Relaxed structures from a DFT study of an O vacancy near the interface of amorphous HfO2 on amorphous InGaZnO4

They can include metastable forms and reference structures, such as a clean host or a free molecule. Learned potentials proposed many of the starting structures, and made any amorphous part.

A reaction's end (Ga20H2Hf40In20O159Zn20, charge +2), relaxed in r2SCAN:
261
Lattice="11 0 0 0 11 0 0 0 26.3517" pbc="T T T"
O 6.003 8.344 0.128
In 1.679 9.448 0.091
O 5.299 0.012 0.487
O 4.129 5.684 0.538
Ga 0.809 4.141 0.681
O 3.318 8.281 0.698
O 10.979 5.753 0.908
Zn 5.251 1.945 1.02
O 10.981 8.313 1.014
In 8.871 2.525 1.06
In 9.9 10.185 1.311
O 7.847 9.675 1.442
Zn 7.204 7.695 1.601
In 4.786 9.482 1.749
O 7.055 5.362 1.893
O 0.944 10.365 1.979
Zn 7.266 0.429 2.058
In 1.999 1.109 2.062
O 6.87 2.398 2.173
O 1.141 3.107 2.193
Ga 0.116 7.005 2.346
O 3.879 1.965 2.418
H 2.147 4.964 2.43
In 3.702 6.586 2.354
O 8.967 7.262 2.386
O 9.32 0.899 2.591
O 9.268 3.742 2.795
O 5.49 7.733 2.765
Zn 6.06 4.007 2.948
H 1.92 5.475 2.935
Ga 8.639 5.495 2.896
O 1.795 7.557 2.957
O 3.275 10.222 3.014
O 5.995 10.735 3.399
Ga 1.611 9.346 3.509
O 4.434 4.756 3.592
Zn 3.195 3.155 3.746
O 10.534 5.933 3.804
Zn 4.336 0.59 3.876
In 0.214 3.909 3.921
O 10.578 9.278 3.928
Zn 8.342 2.478 4.113
O 1.26 1.069 4.165
In 10.324 0.337 4.519
O 7.836 6.014 4.582
In 9.318 7.737 4.625
O 3.735 7.007 4.797
In 5.893 7.343 4.765
O 2.007 4.072 4.933
Ga 6.992 10.42 4.885
O 6.775 3.352 4.972
O 7.463 8.697 5.031
O 8.3 0.724 5.242
O 3.804 1.767 5.317
O 10.116 2.793 5.257
O 2.058 9.476 5.361
In 3.673 5.091 5.666
Ga 7.287 4.85 5.928
In 2.023 0.694 6.098
Zn 5.46 2.223 6.082
Ga 3.076 8.141 6.089
O 6.023 0.166 6.277
O 5.718 5.787 6.269
O 0.017 10.795 6.482
O 9.972 7.603 6.588
O 4.854 8.54 6.65
Zn 0.475 8.848 6.821
Ga 10.661 3.137 6.995
Ga 7.81 1.049 7.123
O 1.94 7.456 7.334
O 8.356 4.941 7.415
O 0.096 4.838 7.519
Ga 4.941 10.212 7.45
O 1.032 1.99 7.614
O 3.374 4.604 7.633
O 3.174 10.724 7.64
O 6.526 2.335 7.668
Ga 9.774 6.162 7.663
O 9.234 2.221 7.811
Zn 5.608 7.063 7.781
O 8.516 10.62 8.029
Zn 1.778 5.668 8.153
In 10.451 0.435 8.446
O 7.272 7.324 8.696
O 0.647 9.566 8.823
In 7.841 3.52 8.972
O 5.812 10.494 9.001
Zn 2.051 2.344 9.179
Ga 2.426 10.05 9.244
Ga 4.25 4.593 9.335
O 4.58 6.507 9.296
In 7.614 9.255 9.274
O 10.311 6.746 9.377
Zn 5.533 1.449 9.459
O 3.974 2.723 9.542
O 3.7 8.96 9.967
O 6.14 4.519 10.053
O 2.447 5.466 10.133
Ga 10.936 8.412 10.114
O 2.178 0.522 10.255
O 7.219 1.986 10.28
O 10.143 0.963 10.406
O 9.073 4.02 10.603
In 6.388 6.653 10.585
Ga 3.201 7.211 10.57
O 9.307 9.111 10.625
Ga 9.676 5.746 10.811
O 1.393 2.812 10.957
O 1.448 7.979 11.089
O 6.512 8.84 11.076
Ga 4.942 9.895 11.116
O 5.085 0.717 11.299
In 8.372 0.687 11.382
Zn 0.691 0.642 11.572
In 3.416 1.883 11.578
O 8.228 6.493 11.628
Zn 6.783 3.361 11.733
Ga 1.742 4.464 11.668
O 0.035 5.262 11.934
O 4.586 6.8 11.905
O 3.551 3.969 12.115
In 9.889 3.276 12.472
In 8.622 8.493 12.585
O 0.294 9.984 12.569
O 4.224 9.451 12.763
O 7.961 2.206 12.895
Ga 4.504 5.266 12.896
Ga 1.084 8.368 12.983
O 8.12 10.547 13.053
O 10.811 1.593 13.187
O 6.223 4.566 13.17
O 2.672 1.035 13.317
O 10.417 7.522 13.385
Zn 5.511 8.26 13.441
O 2.024 6.718 13.451
O 1.219 3.955 13.585
Zn 7.784 5.833 13.742
O 7.213 7.648 13.806
O 9.393 4.642 14.006
Zn 10.306 10.768 13.972
Hf 0.232 5.75 14.147
Zn 3.318 10.354 14.166
Hf 1.468 2.158 14.456
Hf 7.467 1.011 14.647
O 4.26 5.53 14.721
O 1.879 8.894 14.736
O 5.691 2.3 15.067
Hf 2.997 7.143 15.259
O 4.697 8.245 15.262
Hf 5.682 4.265 15.398
O 9.021 10.941 15.426
O 0.711 0.358 15.526
O 8.471 2.406 15.74
O 7.331 5.269 15.729
O 6.111 10.9 15.718
O 2.913 2.653 15.84
O 1.642 5.666 15.83
O 0.136 2.847 15.9
O 10.196 6.043 15.938
O 3.417 10.753 16.077
Hf 9.179 4.314 16.236
Hf 4.543 1.323 16.529
Hf 10.059 1.228 16.611
O 7.521 8.279 16.713
Hf 5.784 9.112 16.709
Hf 1.313 9.752 16.681
O 2.415 7.859 17.125
O 10.831 8.299 17.056
O 5.376 4.275 17.339
Hf 0.61 6.441 17.44
Hf 1.748 3.357 17.463
O 10.838 4.297 17.685
O 10.44 10.62 17.826
O 5.088 7.427 17.856
Hf 9.009 8.867 17.935
O 8.26 4.62 18.008
O 5.856 1.491 18.073
Hf 6.627 6.069 18.111
O 9.305 2.01 18.329
O 3.46 2.285 18.274
O 2.236 10.229 18.345
O 1.021 1.881 18.527
O 2.083 5.139 18.547
O 5.069 9.919 18.532
O 7.929 10.461 18.54
O 8.047 7.271 18.988
Hf 3.507 8.489 18.985
Hf 5.218 3.232 19.196
O 10.556 6.095 19.245
Hf 9.718 3.83 19.345
Hf 9.573 0.452 19.641
Hf 2.522 0.842 19.627
O 1.616 7.735 19.638
Hf 6.242 0.204 19.719
O 5.745 5.331 19.68
O 9.928 8.838 19.863
O 6.858 2.689 20.228
O 4.556 1.283 20.385
Hf 1.305 5.719 20.36
O 0.426 0.157 20.589
Hf 9.215 6.919 20.637
O 2.93 9.911 20.608
O 0.398 3.973 20.718
O 8.648 4.932 20.656
O 4.195 7.584 20.651
O 9.617 2.22 20.805
O 4.071 3.826 20.787
O 8.016 0.125 20.917
Hf 0.76 9.101 20.968
O 2.212 1.936 21.353
O 5.901 9.825 21.405
Hf 4.538 5.713 21.563
O 0.06 6.954 21.694
Hf 0.328 2.188 21.875
Hf 7.548 3.647 21.867
O 7.859 7.673 21.911
O 2.458 5.887 21.978
Hf 4.055 2.313 22.292
O 6.327 5.216 22.28
Hf 4.073 9.188 22.251
Hf 7.754 9.681 22.334
O 10.023 9.411 22.398
O 1.996 8.623 22.555
O 4.024 0.176 22.834
O 6.095 2.453 22.895
O 8.566 5.255 23.194
O 4.92 7.348 23.151
O 4.027 4.223 23.253
O 8.664 2.694 23.361
Hf 1.396 6.894 23.425
O 0.503 0.732 23.451
O 0.333 3.255 23.615
Hf 7.074 6.64 23.598
O 8.437 10.962 23.897
O 7.043 8.694 24.048
O 3.055 1.987 24.199
Hf 10.306 10.231 24.179
Hf 9.662 4.189 24.41
O 6.084 0.217 24.505
O 10.901 5.903 24.504
Hf 7.169 1.933 24.57
O 3.783 9.289 24.608
O 2.821 6.305 24.716
O 0.57 8.469 24.785
Hf 4.116 0.267 24.858
O 5.723 5.754 24.991
Hf 1.158 1.833 25.054
Hf 3.947 4.3 25.201
Hf 4.396 7.401 25.365
O 8.327 6.464 25.495
O 5.353 2.799 25.647
O 9.193 9.132 25.629
O 8.064 3.613 25.721
Hf 7.223 9.921 25.692
Hf 10.126 7.24 25.826
O 10.994 0.195 25.947
O 2.165 3.593 25.962
O 10.592 3.01 26.147
O 2.507 0.51 26.265
O 7.939 0.926 26.325
Zn 6.981 5.159 26.343

A reaction's end (Ga20H2Hf40In20O159Zn20, charge +2), relaxed in r2SCAN:
261
Lattice="11 0 0 0 11 0 0 0 26.3517" pbc="T T T"
O 7.804 0.963 0.051
H 1.47 6.316 0.121
O 5.983 8.372 0.096
In 1.738 9.396 0.142
O 5.201 0.024 0.464
O 4.247 5.706 0.455
O 0.75 6.012 0.73
O 3.356 8.244 0.714
In 9.36 2.267 0.8
Ga 1.14 4.183 0.844
Zn 5.333 1.957 0.98
O 0.017 8.313 1.083
O 8.982 6.942 1.481
Zn 7.054 7.462 1.457
O 7.734 9.623 1.539
O 6.961 5.314 1.812
In 4.837 9.479 1.786
In 9.799 9.932 1.752
In 2.06 1.077 1.933
O 0.904 10.388 1.898
Zn 7.277 0.472 2.043
O 1.044 2.954 2.226
O 3.842 2.13 2.29
O 6.801 2.354 2.301
H 2.284 5.126 2.289
In 3.655 6.507 2.31
Ga 0.472 7.104 2.373
O 9.326 0.92 2.596
O 9.339 3.737 2.635
Ga 8.666 5.471 2.595
O 5.433 7.679 2.745
O 3.33 10.426 2.898
Zn 6.076 3.979 2.972
Zn 2.993 3.64 3.128
O 1.964 7.81 3.072
O 5.951 10.773 3.394
O 10.495 6.072 3.531
O 4.534 4.811 3.621
Ga 1.75 9.645 3.578
Zn 4.378 0.865 3.783
Zn 8.253 2.417 3.833
O 10.265 9.304 3.818
In 0.14 3.989 3.887
O 1.312 0.634 4.13
O 7.957 6.001 4.383
In 10.29 0.407 4.618
In 9.27 7.703 4.703
O 1.989 4.072 4.756
In 5.791 7.309 4.75
O 3.689 6.879 4.904
Ga 6.951 10.388 4.858
O 6.86 3.328 4.955
O 7.39 8.64 4.995
O 8.263 0.7 5.212
O 10.223 2.691 5.198
O 3.813 1.763 5.38
O 2.105 9.429 5.428
In 3.707 4.892 5.62
Ga 7.392 4.86 5.805
In 2.092 0.659 6.121
Zn 5.486 2.212 6.076
O 5.818 5.751 6.21
Ga 3.062 8.04 6.151
O 6.044 0.116 6.297
O 0.028 10.755 6.507
O 10.031 7.558 6.589
O 4.849 8.488 6.668
Zn 0.508 8.838 6.889
Ga 10.695 3.086 6.96
Ga 7.804 1.008 7.094
O 8.413 4.921 7.336
O 1.925 7.451 7.441
O 0.144 4.797 7.453
Ga 4.953 10.163 7.458
O 1.064 1.953 7.607
O 3.4 4.554 7.606
O 6.541 2.301 7.661
Ga 9.825 6.112 7.67
Zn 5.656 6.986 7.747
O 3.2 10.702 7.69
O 9.254 2.192 7.768
O 8.525 10.595 8.025
Zn 1.812 5.624 8.149
In 10.448 0.416 8.461
O 7.294 7.286 8.697
In 7.848 3.502 8.923
O 0.655 9.562 8.861
O 5.826 10.456 9.011
Zn 2.065 2.299 9.19
Ga 4.27 4.556 9.318
O 4.585 6.474 9.259
In 7.619 9.223 9.269
Ga 2.444 10.022 9.279
O 10.331 6.706 9.375
Zn 5.536 1.407 9.457
O 3.985 2.691 9.556
O 6.155 4.499 10.015
O 3.714 8.931 10.003
O 2.463 5.417 10.118
Ga 10.95 8.379 10.127
O 2.192 0.495 10.286
O 7.219 1.98 10.256
O 10.132 0.948 10.417
O 9.085 3.999 10.559
In 6.38 6.628 10.577
Ga 3.208 7.171 10.552
O 9.313 9.066 10.616
Ga 9.675 5.722 10.812
O 1.384 2.777 10.956
O 1.46 7.936 11.094
O 6.529 8.802 11.083
Ga 4.961 9.853 11.151
O 5.099 0.681 11.313
In 8.343 0.672 11.369
Zn 0.687 0.621 11.58
In 3.428 1.852 11.598
O 8.219 6.455 11.634
Zn 6.774 3.347 11.707
Ga 1.743 4.427 11.66
O 0.043 5.231 11.922
O 4.581 6.767 11.881
O 3.539 3.938 12.132
In 9.884 3.243 12.443
In 8.611 8.465 12.571
O 0.294 9.953 12.564
O 4.256 9.425 12.81
O 7.943 2.186 12.878
Ga 4.488 5.254 12.896
Ga 1.083 8.336 12.987
O 8.089 10.519 13.027
O 6.206 4.544 13.143
O 10.789 1.565 13.189
O 2.651 1.01 13.326
O 10.415 7.488 13.358
O 2.033 6.694 13.467
Zn 5.537 8.265 13.531
O 1.206 3.92 13.594
Zn 7.776 5.8 13.714
O 7.236 7.633 13.842
O 9.403 4.611 13.977
Zn 10.276 10.733 13.952
Hf 0.239 5.723 14.138
Zn 3.288 10.323 14.176
Hf 1.436 2.123 14.469
Hf 7.422 0.981 14.626
O 4.268 5.528 14.722
O 1.855 8.861 14.752
O 5.652 2.265 15.055
Hf 2.99 7.129 15.291
O 4.701 8.226 15.339
Hf 5.676 4.24 15.393
O 8.972 10.902 15.392
O 0.663 0.324 15.523
O 8.427 2.374 15.716
O 7.342 5.216 15.667
O 6.09 10.847 15.727
O 2.879 2.632 15.843
O 0.095 2.812 15.924
O 1.647 5.647 15.857
O 10.195 6.029 15.908
O 3.351 10.74 16.076
Hf 9.174 4.288 16.192
Hf 4.505 1.286 16.514
Hf 9.997 1.18 16.581
Hf 1.274 9.735 16.709
Hf 5.813 9.072 16.788
O 7.477 8.059 16.912
O 2.376 7.86 17.15
O 10.777 8.272 17.129
O 5.369 4.291 17.33
Hf 1.737 3.374 17.467
Hf 0.573 6.423 17.455
O 10.849 4.345 17.659
O 10.429 10.613 17.831
O 5.051 7.423 17.923
O 5.812 1.488 18.046
O 8.276 4.628 17.958
Hf 6.691 6.112 18.143
Hf 8.996 8.773 18.111
O 9.287 1.995 18.304
O 3.429 2.296 18.265
O 2.201 10.266 18.353
O 5.047 9.934 18.539
O 7.895 10.406 18.547
O 0.984 1.987 18.633
O 2.069 5.148 18.582
Hf 3.496 8.504 19
Hf 5.164 3.239 19.148
O 8.065 7.201 19.182
Hf 9.769 3.799 19.298
O 10.539 6.125 19.32
Hf 9.598 0.435 19.637
Hf 6.241 0.259 19.733
Hf 2.492 0.858 19.659
O 5.775 5.301 19.698
O 1.609 7.769 19.681
O 9.915 8.924 19.969
O 6.776 2.533 20.18
O 4.493 1.281 20.378
Hf 1.323 5.772 20.388
O 8.569 4.803 20.532
O 0.443 0.187 20.611
O 2.924 9.923 20.614
O 4.194 7.598 20.674
O 9.626 2.215 20.774
O 4.076 3.845 20.784
O 0.358 4.044 20.765
O 8.029 0.17 20.91
Hf 9.19 6.72 20.878
Hf 0.74 9.133 21.002
O 2.195 2 21.376
O 5.902 9.909 21.444
Hf 4.571 5.718 21.581
Hf 7.476 3.577 21.733
O 0.079 7.04 21.745
Hf 0.312 2.259 21.877
O 7.817 7.81 21.864
O 2.459 5.953 22.03
Hf 4.086 9.209 22.239
Hf 4.052 2.33 22.286
O 6.408 5.214 22.285
Hf 7.792 9.774 22.361
O 9.995 9.56 22.547
O 1.988 8.708 22.605
O 3.959 0.199 22.825
O 6.094 2.421 22.877
O 8.846 5.613 22.864
O 4.962 7.362 23.146
O 4.076 4.29 23.224
O 8.634 2.927 23.273
O 0.568 0.84 23.471
Hf 7.137 6.705 23.542
Hf 1.389 7.004 23.456
O 0.316 3.407 23.595
O 8.431 0.151 23.947
O 7.142 8.748 24.091
O 3.171 2.097 24.235
Hf 9.63 4.466 24.339
Hf 10.324 10.437 24.296
O 6.05 0.273 24.52
Hf 7.252 1.951 24.526
O 10.883 6.142 24.587
O 3.823 9.272 24.579
Hf 4.066 0.255 24.828
O 2.745 6.376 24.81
O 5.787 5.776 24.925
O 0.537 8.693 24.893
Hf 1.144 2.082 25.02
Hf 4.07 4.29 25.181
O 8.355 6.255 25.275
Hf 4.443 7.386 25.334
O 5.556 2.966 25.692
O 8.238 3.536 25.679
O 9.176 9.279 25.741
Hf 7.164 9.992 25.743
O 10.692 0.876 25.941
Hf 9.932 7.388 25.918
O 2.358 0.457 26.135
O 2.399 3.518 26.101
O 10.774 3.519 26.12
Zn 6.933 4.906 26.271

A reaction's end (Ga20H2Hf40In20O159Zn20, charge +2), relaxed in r2SCAN:
261
Lattice="11 0 0 0 11 0 0 0 26.3517" pbc="T T T"
O 7.823 0.984 0.048
O 6.051 8.364 0.135
In 1.746 9.372 0.177
O 5.205 0.041 0.476
O 4.222 5.696 0.54
Ga 0.949 4.252 0.66
O 3.394 8.251 0.727
In 9.361 2.251 0.819
O 0.092 5.819 0.924
Zn 5.258 1.976 0.993
O 0.016 8.267 1.094
O 7.735 9.692 1.524
Zn 7.135 7.599 1.613
In 9.795 9.88 1.747
O 7.069 5.428 1.828
In 4.844 9.505 1.783
O 0.896 10.369 1.918
Zn 7.251 0.533 2.015
In 1.941 1.119 1.955
O 0.962 3.023 2.074
O 3.792 1.997 2.322
O 6.703 2.403 2.323
In 3.687 6.6 2.342
H 2.041 5.242 2.373
Ga 0.221 6.951 2.408
O 8.936 7.303 2.387
O 9.308 0.901 2.584
O 9.233 3.698 2.675
Ga 8.662 5.48 2.84
O 5.462 7.733 2.792
Zn 6.03 4.108 2.873
O 1.822 7.634 3.011
O 3.258 10.272 2.956
H 2.063 5.114 3.143
O 5.954 10.765 3.372
Ga 1.628 9.448 3.503
O 4.434 4.803 3.588
Zn 3.224 3.172 3.685
Zn 4.308 0.665 3.807
In 0.117 3.834 3.831
O 10.492 5.897 3.778
Zn 8.128 2.449 3.853
O 10.426 9.371 3.86
O 1.262 0.978 4.123
O 7.817 6 4.539
In 10.273 0.468 4.588
In 9.251 7.737 4.605
O 1.982 4.217 4.687
O 3.707 7.003 4.823
In 5.857 7.343 4.787
Ga 6.938 10.433 4.862
O 6.758 3.354 4.995
O 7.412 8.71 5.041
O 8.225 0.757 5.209
O 10.156 2.715 5.245
O 3.764 1.83 5.274
O 2.018 9.481 5.355
In 3.662 5.08 5.651
Ga 7.283 4.849 5.907
In 2.01 0.689 6.084
Zn 5.444 2.239 6.052
Ga 3.035 8.14 6.093
O 5.956 0.179 6.246
O 5.709 5.783 6.272
O 9.953 7.598 6.549
O 10.991 10.795 6.487
O 4.814 8.542 6.655
Zn 0.437 8.852 6.84
Ga 10.642 3.135 6.982
Ga 7.779 1.07 7.093
O 1.899 7.472 7.346
O 8.343 4.946 7.402
Ga 4.915 10.218 7.439
O 0.084 4.842 7.478
O 1.021 1.994 7.597
O 3.325 4.586 7.601
Ga 9.759 6.162 7.643
O 3.144 10.725 7.634
O 6.487 2.326 7.67
O 9.21 2.228 7.797
Zn 5.586 7.066 7.775
O 8.477 10.633 8.006
Zn 1.75 5.676 8.152
In 10.413 0.437 8.445
O 7.244 7.328 8.693
O 0.617 9.568 8.828
In 7.803 3.524 8.958
O 5.785 10.493 8.989
Zn 2.018 2.337 9.18
Ga 2.401 10.049 9.243
Ga 4.219 4.589 9.313
O 4.536 6.503 9.271
In 7.58 9.263 9.263
O 10.284 6.737 9.363
Zn 5.499 1.442 9.454
O 3.941 2.724 9.54
O 6.107 4.526 10.029
O 3.667 8.96 9.985
O 2.421 5.447 10.117
Ga 10.909 8.404 10.113
O 2.145 0.521 10.251
O 7.18 1.994 10.277
O 10.11 0.959 10.405
O 9.04 4.016 10.595
In 6.353 6.651 10.577
Ga 3.173 7.198 10.563
O 9.277 9.101 10.61
Ga 9.646 5.741 10.806
O 1.355 2.806 10.955
O 1.419 7.953 11.083
O 6.483 8.83 11.069
Ga 4.913 9.876 11.141
O 5.042 0.702 11.295
In 8.332 0.689 11.373
Zn 0.66 0.626 11.572
In 3.382 1.881 11.581
O 8.195 6.488 11.628
Zn 6.762 3.363 11.728
Ga 1.712 4.457 11.663
O 0.012 5.256 11.924
O 4.556 6.785 11.889
O 3.507 3.961 12.133
In 9.872 3.259 12.46
In 8.591 8.482 12.572
O 0.269 9.955 12.553
O 4.221 9.434 12.8
O 7.931 2.194 12.889
Ga 4.473 5.264 12.898
Ga 1.059 8.338 12.98
O 8.045 10.527 13.02
O 10.768 1.563 13.184
O 6.194 4.561 13.156
O 2.616 1.015 13.305
O 2.012 6.693 13.447
O 10.389 7.505 13.377
Zn 5.514 8.28 13.513
O 1.163 3.923 13.593
Zn 7.759 5.82 13.745
O 7.214 7.65 13.846
O 9.377 4.622 13.993
Zn 10.281 10.73 13.961
Hf 0.213 5.737 14.145
Zn 3.259 10.336 14.165
Hf 1.417 2.127 14.466
Hf 7.412 0.972 14.624
O 4.252 5.52 14.727
O 1.842 8.859 14.741
O 5.644 2.26 15.053
Hf 2.981 7.132 15.274
O 4.699 8.218 15.332
Hf 5.663 4.235 15.401
O 8.962 10.885 15.383
O 0.657 0.313 15.518
O 8.418 2.359 15.724
O 7.33 5.212 15.702
O 6.082 10.831 15.722
O 2.867 2.619 15.838
O 1.63 5.658 15.831
O 0.077 2.793 15.924
O 10.181 6.015 15.929
O 3.334 10.737 16.066
Hf 9.175 4.266 16.208
Hf 4.511 1.265 16.509
Hf 9.989 1.156 16.578
Hf 1.286 9.725 16.711
Hf 5.831 9.041 16.778
O 7.5 8.036 16.922
O 2.39 7.845 17.139
O 10.794 8.252 17.137
O 5.363 4.266 17.336
Hf 1.742 3.334 17.475
Hf 0.587 6.403 17.453
O 10.864 4.322 17.66
O 10.448 10.591 17.83
O 5.074 7.393 17.915
O 5.826 1.456 18.033
O 8.289 4.603 17.985
Hf 6.721 6.092 18.142
Hf 9.02 8.739 18.127
O 9.31 1.983 18.305
O 3.446 2.264 18.259
O 2.226 10.231 18.355
O 5.074 9.905 18.526
O 1.005 1.942 18.638
O 2.095 5.119 18.556
O 7.931 10.384 18.555
Hf 3.526 8.473 19.002
Hf 5.185 3.2 19.142
O 8.093 7.165 19.192
Hf 9.793 3.79 19.314
O 10.563 6.088 19.329
Hf 9.627 0.424 19.631
Hf 6.274 0.231 19.731
Hf 2.531 0.818 19.658
O 5.825 5.265 19.711
O 1.645 7.735 19.679
O 9.951 8.853 19.983
O 6.812 2.483 20.15
O 4.525 1.248 20.37
Hf 1.36 5.729 20.37
O 0.461 0.144 20.614
O 8.627 4.786 20.6
O 2.962 9.892 20.614
O 0.412 3.994 20.734
O 4.246 7.571 20.669
O 9.642 2.197 20.775
O 4.132 3.807 20.793
O 8.07 0.144 20.914
Hf 9.234 6.721 20.904
Hf 0.778 9.088 21.018
O 2.234 1.956 21.368
O 5.942 9.892 21.432
Hf 4.648 5.69 21.578
Hf 7.483 3.52 21.714
O 0.148 6.992 21.751
Hf 0.347 2.204 21.854
O 7.824 7.788 21.863
O 2.537 5.888 21.984
Hf 4.144 9.182 22.241
Hf 4.074 2.297 22.298
O 6.472 5.176 22.321
Hf 7.832 9.752 22.365
O 2.059 8.652 22.595
O 10.02 9.499 22.558
O 4.002 0.168 22.836
O 6.111 2.371 22.855
O 8.908 5.679 22.941
O 5.049 7.345 23.137
O 4.135 4.246 23.234
O 8.629 2.911 23.273
Hf 1.524 6.918 23.43
O 0.577 0.783 23.457
O 0.34 3.349 23.537
Hf 7.185 6.702 23.573
O 8.464 0.117 23.966
O 7.187 8.728 24.102
O 3.169 2.052 24.24
Hf 9.672 4.395 24.312
Hf 10.332 10.389 24.32
O 6.087 0.244 24.537
Hf 7.222 1.964 24.553
O 0.059 5.998 24.553
O 3.88 9.243 24.586
O 2.934 6.299 24.716
Hf 4.101 0.232 24.847
O 0.62 8.61 24.87
Hf 1.165 2.003 24.998
O 5.852 5.788 24.995
Hf 4.053 4.32 25.188
O 8.497 6.311 25.406
Hf 4.508 7.395 25.37
O 5.509 2.917 25.675
O 8.215 3.556 25.668
Hf 7.244 9.969 25.745
Hf 10.2 7.297 25.837
O 9.245 9.222 25.764
O 10.746 0.764 25.957
O 10.715 3.355 25.973
O 2.313 3.608 26.019
O 2.382 0.424 26.152
Zn 7.066 5.003 26.306
